Relaxed structures from a DFT study of interstitial Ru at the Lomer edge dislocation in Si (Fd-3m)

They can include metastable forms and reference structures, such as a clean host or a free molecule. Learned potentials proposed many of the starting structures, and made any amorphous part.

The defect in the dipole's cell (RuSi560), relaxed in r2SCAN:
561
Lattice="19.118 -19.3038 -1.9265 19.1181 19.3038 1.9234 0 0 15.3992" pbc="T T T"
Si 19.196 -17.249 -0.001
Si 21.21 -15.865 -0.002
Si 17.389 -15.84 -0.002
Si 15.895 -11.674 -0.002
Si 19.627 -11.734 -0.002
Si 23.465 -11.729 -0.002
Si 12.129 -11.551 -0.002
Si 25.445 -10.365 -0.002
Si 10.193 -10.291 -0.001
Si 14.053 -10.285 -0.002
Si 17.784 -10.311 -0.002
Si 21.549 -10.339 -0.003
Si 8.273 -6.474 -0.001
Si 12.118 -6.464 -0.001
Si 15.836 -6.286 -0.002
Si 19.535 -6.179 -0.003
Si 23.4 -6.16 -0.003
Si 27.359 -6.039 -0.003
Si 31.277 -6.036 -0.003
Si 10.194 -5.236 0
Si 6.489 -5.026 0
Si 13.902 -5.009 -0.001
Si 17.593 -4.784 -0.003
Si 21.402 -4.792 -0.003
Si 25.303 -4.747 -0.003
Si 33.339 -4.741 -0.003
Si 29.319 -4.572 -0.003
Si 8.996 -1.243 0
Si 11.378 -1.235 0
Si 5.406 -0.767 0
Si 1.538 -0.711 0
Si 14.966 -0.74 -0.002
Si 18.783 -0.655 -0.003
Si 22.815 -0.736 -0.004
Si 35.905 -0.667 -0.003
Si 26.692 -0.556 -0.003
Si 31.966 -0.544 -0.003
Si 18.848 -18.593 1.924
Si 17.579 -14.483 1.923
Si 21.391 -14.493 1.923
Si 19.529 -13.102 1.923
Si 23.39 -13.131 1.923
Si 15.827 -12.987 1.923
Si 10.194 -9.01 1.923
Si 14.055 -8.998 1.921
Si 17.785 -8.973 1.922
Si 21.551 -8.947 1.922
Si 25.448 -8.929 1.923
Si 29.31 -8.924 1.924
Si 8.259 -7.751 1.924
Si 12.127 -7.741 1.923
Si 15.9 -7.606 1.92
Si 23.47 -7.563 1.922
Si 19.629 -7.55 1.921
Si 27.378 -7.482 1.924
Si 10.197 -3.99 1.925
Si 6.583 -3.724 1.925
Si 13.816 -3.703 1.92
Si 17.417 -3.41 1.91
Si 21.229 -3.421 1.923
Si 25.193 -3.36 1.93
Si 33.466 -3.343 1.922
Si 29.324 -3.112 1.924
Si 8.505 -2.479 1.924
Si 11.884 -2.47 1.924
Si 4.984 -2.101 1.925
Si 15.417 -2.072 1.92
Si 19.244 -1.985 1.906
Si 23.104 -2.047 1.946
Si 35.571 -2.021 1.922
Si 27.077 -1.9 1.926
Si 31.573 -1.894 1.923
Si 7.921 1.897 1.925
Si 12.406 1.907 1.929
Si 3.93 2.022 1.925
Si 20.301 1.964 1.921
Si 24.111 2.083 1.923
Si 34.523 2.101 1.922
Si 27.631 2.476 1.922
Si 31.007 2.481 1.924
Si 10.165 3.113 1.928
Si 6.03 3.345 1.925
Si 14.272 3.374 1.941
Si 18.233 3.441 1.937
Si 22.106 3.407 1.908
Si 25.705 3.713 1.923
Si 32.928 3.726 1.923
Si 29.317 3.994 1.922
Si 8.25 7.487 1.924
Si 12.118 7.489 1.926
Si 19.873 7.548 1.918
Si 16.026 7.566 1.924
Si 23.604 7.606 1.919
Si 27.379 7.744 1.922
Si 10.187 8.932 1.925
Si 14.049 8.935 1.924
Si 17.95 8.946 1.921
Si 21.717 8.972 1.921
Si 25.449 8.998 1.922
Si 23.679 12.989 1.923
Si 16.111 13.134 1.924
Si 19.975 13.103 1.923
Si 18.112 14.494 1.924
Si 21.926 14.483 1.923
Si 16.362 2.067 1.962
Si 19.197 -17.248 3.848
Si 21.213 -15.864 3.848
Si 17.39 -15.839 3.848
Si 15.895 -11.673 3.848
Si 19.627 -11.734 3.847
Si 23.465 -11.728 3.847
Si 12.129 -11.55 3.847
Si 25.444 -10.364 3.848
Si 10.193 -10.291 3.848
Si 14.053 -10.284 3.846
Si 17.784 -10.31 3.847
Si 21.549 -10.339 3.847
Si 8.27 -6.477 3.85
Si 12.118 -6.464 3.846
Si 15.835 -6.286 3.839
Si 19.535 -6.181 3.845
Si 23.4 -6.161 3.848
Si 31.277 -6.035 3.848
Si 10.191 -5.239 3.849
Si 6.488 -5.027 3.849
Si 13.901 -5.009 3.844
Si 17.594 -4.786 3.836
Si 21.402 -4.796 3.846
Si 33.339 -4.741 3.847
Si 29.318 -4.572 3.849
Si 8.998 -1.244 3.849
Si 35.904 -0.667 3.847
Si 26.672 -0.547 3.848
Si 31.965 -0.543 3.848
Si 7.538 0.544 3.85
Si 12.829 0.553 3.848
Si 16.772 0.68 3.848
Si 34.098 0.768 3.847
Si 28.127 1.245 3.848
Si 30.509 1.247 3.848
Si 6.162 4.743 3.849
Si 21.911 4.785 3.834
Si 25.607 5.017 3.846
Si 33.019 5.028 3.847
Si 29.314 5.24 3.847
Si 19.976 6.189 3.847
Si 23.668 6.286 3.839
Si 27.39 6.469 3.847
Si 31.235 6.477 3.846
Si 17.953 10.34 3.847
Si 21.72 10.311 3.846
Si 25.452 10.286 3.846
Si 14.054 10.37 3.849
Si 16.037 11.731 3.848
Si 19.876 11.734 3.847
Si 23.609 11.674 3.847
Si 12.13 11.822 3.849
Si 22.116 15.84 3.849
Si 18.292 15.865 3.849
Si 20.308 17.249 3.848
Si 27.359 -6.039 3.851
Si 25.303 -4.748 3.854
Si 11.379 -1.243 3.852
Si 5.406 -0.768 3.851
Si 14.968 -0.756 3.852
Si 1.538 -0.711 3.85
Si 18.834 -0.699 3.853
Si 22.73 -0.68 3.853
Si 3.6 0.667 3.85
Si 20.669 0.692 3.856
Si 24.536 0.758 3.85
Si 10.179 4.578 3.851
Si 14.19 4.761 3.861
Si 18.108 4.813 3.85
Si 8.222 6.04 3.851
Si 12.135 6.05 3.858
Si 16.099 6.168 3.851
Si 18.848 -18.593 5.773
Si 17.579 -14.482 5.773
Si 21.392 -14.493 5.773
Si 19.53 -13.102 5.773
Si 23.392 -13.132 5.772
Si 15.827 -12.986 5.773
Si 10.194 -9.01 5.772
Si 14.055 -8.997 5.769
Si 17.784 -8.972 5.771
Si 21.551 -8.948 5.772
Si 25.447 -8.93 5.773
Si 29.309 -8.922 5.774
Si 8.255 -7.755 5.774
Si 12.127 -7.741 5.771
Si 15.899 -7.605 5.766
Si 19.629 -7.551 5.771
Si 23.469 -7.564 5.772
Si 27.377 -7.482 5.774
Si 10.189 -3.994 5.775
Si 6.58 -3.725 5.775
Si 13.802 -3.718 5.776
Si 17.386 -3.45 5.771
Si 21.216 -3.428 5.772
Si 25.172 -3.345 5.774
Si 33.465 -3.343 5.772
Si 29.317 -3.109 5.773
Si 8.5 -2.479 5.774
Si 11.877 -2.478 5.775
Si 4.982 -2.102 5.775
Si 15.396 -2.092 5.773
Si 19.196 -2.044 5.773
Si 23.068 -2.026 5.776
Si 35.57 -2.021 5.772
Si 27.064 -1.894 5.773
Si 31.571 -1.894 5.772
Si 7.932 1.896 5.774
Si 12.438 1.899 5.775
Si 3.934 2.022 5.775
Si 16.441 2.027 5.775
Si 20.304 2.042 5.772
Si 24.104 2.095 5.771
Si 34.522 2.102 5.772
Si 27.627 2.48 5.772
Si 31.005 2.481 5.773
Si 10.184 3.114 5.774
Si 6.038 3.344 5.774
Si 14.331 3.349 5.774
Si 18.29 3.432 5.771
Si 22.112 3.45 5.771
Si 25.702 3.719 5.772
Si 32.926 3.726 5.772
Si 29.316 3.996 5.772
Si 8.251 7.488 5.775
Si 12.119 7.494 5.779
Si 16.03 7.571 5.775
Si 19.875 7.557 5.773
Si 23.604 7.606 5.766
Si 27.379 7.745 5.771
Si 10.186 8.934 5.777
Si 14.051 8.937 5.775
Si 17.951 8.952 5.774
Si 21.72 8.977 5.773
Si 25.449 8.998 5.769
Si 23.679 12.988 5.772
Si 16.112 13.134 5.773
Si 19.975 13.102 5.773
Si 18.113 14.494 5.773
Si 21.926 14.482 5.773
Si 19.197 -17.248 7.698
Si 21.213 -15.864 7.697
Si 17.39 -15.839 7.698
Si 15.895 -11.671 7.698
Si 19.626 -11.733 7.697
Si 23.465 -11.729 7.697
Si 12.131 -11.547 7.698
Si 25.445 -10.365 7.696
Si 10.195 -10.288 7.699
Si 14.056 -10.279 7.698
Si 17.783 -10.308 7.697
Si 21.549 -10.34 7.697
Si 8.268 -6.479 7.699
Si 12.111 -6.471 7.699
Si 15.826 -6.302 7.698
Si 19.53 -6.186 7.697
Si 23.397 -6.162 7.697
Si 27.354 -6.035 7.697
Si 31.276 -6.034 7.697
Si 10.188 -5.241 7.699
Si 6.487 -5.027 7.7
Si 13.894 -5.021 7.699
Si 17.579 -4.807 7.697
Si 21.396 -4.799 7.697
Si 25.295 -4.742 7.697
Si 33.338 -4.741 7.698
Si 29.316 -4.571 7.697
Si 8.998 -1.245 7.699
Si 11.379 -1.244 7.7
Si 5.406 -0.768 7.7
Si 14.971 -0.759 7.698
Si 1.538 -0.711 7.699
Si 18.845 -0.703 7.698
Si 22.725 -0.671 7.697
Si 35.904 -0.667 7.696
Si 26.669 -0.543 7.697
Si 31.964 -0.542 7.697
Si 7.54 0.544 7.699
Si 12.834 0.548 7.699
Si 3.6 0.667 7.699
Si 16.779 0.675 7.698
Si 20.661 0.709 7.697
Si 24.532 0.764 7.697
Si 34.098 0.768 7.696
Si 28.126 1.247 7.697
Si 30.507 1.247 7.697
Si 10.186 4.576 7.699
Si 6.164 4.743 7.699
Si 14.209 4.745 7.699
Si 18.104 4.804 7.698
Si 21.923 4.808 7.698
Si 25.608 5.02 7.697
Si 33.019 5.029 7.697
Si 29.316 5.243 7.697
Si 8.225 6.039 7.699
Si 12.147 6.04 7.699
Si 16.104 6.168 7.698
Si 19.971 6.189 7.698
Si 23.677 6.301 7.698
Si 27.392 6.471 7.698
Si 31.237 6.48 7.697
Si 17.953 10.343 7.699
Si 21.723 10.313 7.698
Si 25.448 10.28 7.698
Si 14.055 10.372 7.699
Si 16.037 11.733 7.699
Si 19.878 11.735 7.698
Si 23.611 11.676 7.698
Si 12.13 11.823 7.699
Si 22.115 15.839 7.699
Si 18.291 15.865 7.699
Si 20.307 17.248 7.698
Si 18.848 -18.592 9.623
Si 17.578 -14.482 9.622
Si 21.391 -14.493 9.622
Si 19.529 -13.102 9.622
Si 23.39 -13.131 9.622
Si 15.827 -12.986 9.622
Si 10.194 -9.01 9.626
Si 14.055 -8.997 9.627
Si 17.784 -8.973 9.625
Si 21.551 -8.949 9.622
Si 25.448 -8.931 9.621
Si 29.311 -8.926 9.619
Si 8.258 -7.752 9.626
Si 12.126 -7.741 9.627
Si 15.899 -7.605 9.63
Si 19.629 -7.552 9.623
Si 23.47 -7.565 9.621
Si 27.379 -7.485 9.619
Si 10.189 -3.994 9.624
Si 6.58 -3.724 9.625
Si 13.802 -3.717 9.622
Si 17.386 -3.451 9.622
Si 21.216 -3.429 9.622
Si 25.172 -3.346 9.619
Si 33.465 -3.342 9.622
Si 29.317 -3.11 9.621
Si 8.501 -2.478 9.624
Si 11.877 -2.478 9.624
Si 4.982 -2.102 9.624
Si 15.396 -2.092 9.623
Si 19.196 -2.045 9.622
Si 23.068 -2.026 9.617
Si 35.57 -2.021 9.622
Si 27.064 -1.895 9.62
Si 31.571 -1.893 9.622
Si 7.932 1.896 9.624
Si 12.439 1.899 9.623
Si 3.934 2.022 9.624
Si 16.441 2.027 9.622
Si 20.305 2.041 9.622
Si 24.104 2.094 9.624
Si 34.522 2.102 9.621
Si 27.627 2.48 9.621
Si 31.005 2.481 9.622
Si 10.184 3.114 9.623
Si 6.038 3.344 9.623
Si 14.332 3.349 9.624
Si 18.29 3.432 9.626
Si 22.113 3.451 9.626
Si 25.702 3.718 9.622
Si 32.926 3.727 9.621
Si 29.316 3.996 9.622
Si 8.251 7.487 9.623
Si 12.12 7.492 9.619
Si 16.03 7.571 9.622
Si 19.875 7.557 9.623
Si 23.603 7.606 9.63
Si 27.38 7.747 9.623
Si 10.188 8.931 9.62
Si 14.052 8.937 9.622
Si 17.951 8.952 9.624
Si 21.721 8.977 9.623
Si 25.449 8.998 9.628
Si 23.678 12.988 9.624
Si 16.111 13.134 9.624
Si 19.974 13.102 9.624
Si 18.112 14.494 9.624
Si 21.925 14.482 9.624
Si 19.197 -17.248 11.548
Si 21.21 -15.864 11.547
Si 17.389 -15.839 11.547
Si 15.895 -11.674 11.548
Si 19.626 -11.734 11.548
Si 23.465 -11.729 11.547
Si 12.129 -11.551 11.549
Si 25.445 -10.365 11.547
Si 14.053 -10.285 11.55
Si 17.783 -10.311 11.549
Si 21.549 -10.339 11.547
Si 19.535 -6.182 11.548
Si 23.401 -6.162 11.545
Si 27.36 -6.041 11.542
Si 31.277 -6.036 11.546
Si 6.488 -5.026 11.55
Si 21.402 -4.796 11.547
Si 25.304 -4.75 11.538
Si 33.339 -4.741 11.547
Si 29.319 -4.573 11.545
Si 8.998 -1.244 11.549
Si 11.38 -1.243 11.548
Si 5.406 -0.767 11.549
Si 14.968 -0.756 11.544
Si 1.538 -0.711 11.549
Si 18.834 -0.699 11.541
Si 22.73 -0.68 11.541
Si 35.904 -0.667 11.546
Si 26.672 -0.547 11.546
Si 31.965 -0.543 11.546
Si 7.538 0.544 11.549
Si 12.829 0.552 11.55
Si 3.6 0.667 11.549
Si 16.773 0.68 11.549
Si 20.67 0.691 11.539
Si 24.536 0.758 11.544
Si 34.099 0.768 11.546
Si 28.128 1.245 11.545
Si 30.509 1.247 11.546
Si 10.18 4.577 11.547
Si 6.162 4.743 11.548
Si 14.191 4.76 11.538
Si 18.108 4.814 11.545
Si 25.607 5.017 11.548
Si 33.019 5.029 11.546
Si 29.315 5.242 11.547
Si 8.222 6.04 11.547
Si 12.136 6.049 11.54
Si 16.099 6.169 11.546
Si 19.977 6.189 11.55
Si 27.391 6.471 11.548
Si 31.236 6.479 11.546
Si 14.055 10.369 11.548
Si 16.037 11.73 11.549
Si 19.876 11.734 11.549
Si 23.609 11.674 11.549
Si 12.13 11.821 11.547
Si 22.115 15.839 11.548
Si 18.291 15.865 11.548
Si 20.307 17.249 11.548
Si 10.193 -10.292 11.55
Si 8.272 -6.475 11.55
Si 12.118 -6.464 11.551
Si 15.835 -6.286 11.557
Si 10.192 -5.237 11.551
Si 13.901 -5.009 11.553
Si 17.594 -4.787 11.558
Si 21.911 4.785 11.563
Si 23.668 6.286 11.558
Si 17.953 10.339 11.551
Si 21.72 10.31 11.551
Si 25.452 10.286 11.551
Si 23.105 -2.048 13.447
Si 16.367 2.066 13.437
Si 18.848 -18.593 13.473
Si 17.578 -14.483 13.472
Si 21.39 -14.493 13.472
Si 19.528 -13.102 13.472
Si 23.389 -13.131 13.472
Si 15.827 -12.988 13.473
Si 10.195 -9.009 13.474
Si 14.055 -8.998 13.474
Si 17.785 -8.973 13.473
Si 21.551 -8.947 13.472
Si 25.448 -8.93 13.472
Si 29.31 -8.926 13.471
Si 8.259 -7.751 13.475
Si 12.127 -7.741 13.474
Si 15.9 -7.606 13.476
Si 23.47 -7.563 13.472
Si 19.629 -7.55 13.473
Si 27.378 -7.483 13.47
Si 10.198 -3.989 13.475
Si 6.582 -3.724 13.474
Si 13.816 -3.702 13.477
Si 17.418 -3.411 13.483
Si 21.229 -3.421 13.47
Si 25.194 -3.362 13.463
Si 33.466 -3.343 13.472
Si 29.324 -3.113 13.47
Si 8.504 -2.478 13.474
Si 11.885 -2.469 13.476
Si 4.985 -2.101 13.474
Si 15.417 -2.073 13.475
Si 19.244 -1.985 13.489
Si 35.571 -2.021 13.471
Si 27.077 -1.901 13.467
Si 31.573 -1.894 13.471
Si 7.922 1.897 13.473
Si 12.407 1.907 13.468
Si 3.93 2.022 13.474
Si 20.3 1.963 13.473
Si 24.113 2.084 13.471
Si 34.523 2.102 13.471
Si 27.631 2.477 13.471
Si 31.008 2.482 13.47
Si 10.165 3.113 13.47
Si 6.031 3.345 13.473
Si 14.275 3.372 13.459
Si 18.236 3.441 13.457
Si 22.107 3.405 13.489
Si 25.707 3.715 13.472
Si 32.928 3.727 13.47
Si 29.318 3.995 13.471
Si 8.25 7.487 13.473
Si 12.118 7.488 13.471
Si 19.873 7.548 13.479
Si 16.026 7.566 13.473
Si 23.604 7.607 13.477
Si 27.378 7.744 13.474
Si 10.187 8.931 13.472
Si 14.049 8.935 13.473
Si 17.95 8.946 13.476
Si 21.717 8.972 13.476
Si 25.449 8.999 13.475
Si 23.679 12.989 13.473
Si 16.111 13.134 13.473
Si 19.974 13.103 13.474
Si 18.112 14.494 13.473
Si 21.926 14.483 13.473
Si 7.536 0.546 15.399
Si 12.818 0.568 15.399
Si 20.876 0.606 15.399
Si 3.599 0.667 15.399
Si 16.701 0.761 15.401
Si 24.575 0.764 15.397
Si 34.099 0.768 15.396
Si 28.134 1.245 15.396
Si 30.514 1.249 15.397
Ru 18.859 1.836 15.396
Si 10.174 4.573 15.399
Si 6.159 4.743 15.398
Si 14.175 4.748 15.399
Si 18.081 4.802 15.398
Si 21.913 4.779 15.398
Si 25.605 5.014 15.397
Si 33.018 5.028 15.396
Si 29.314 5.24 15.397
Si 8.219 6.039 15.398
Si 12.129 6.045 15.399
Si 16.072 6.163 15.398
Si 19.964 6.167 15.398
Si 23.665 6.284 15.398
Si 27.388 6.467 15.398
Si 31.235 6.476 15.397
Si 17.952 10.341 15.398
Si 21.721 10.313 15.398
Si 25.452 10.287 15.398
Si 14.054 10.369 15.398
Si 16.036 11.731 15.398
Si 19.876 11.735 15.398
Si 23.61 11.676 15.398
Si 12.13 11.821 15.398
Si 22.116 15.84 15.398
Si 18.292 15.865 15.398
Si 20.308 17.249 15.397
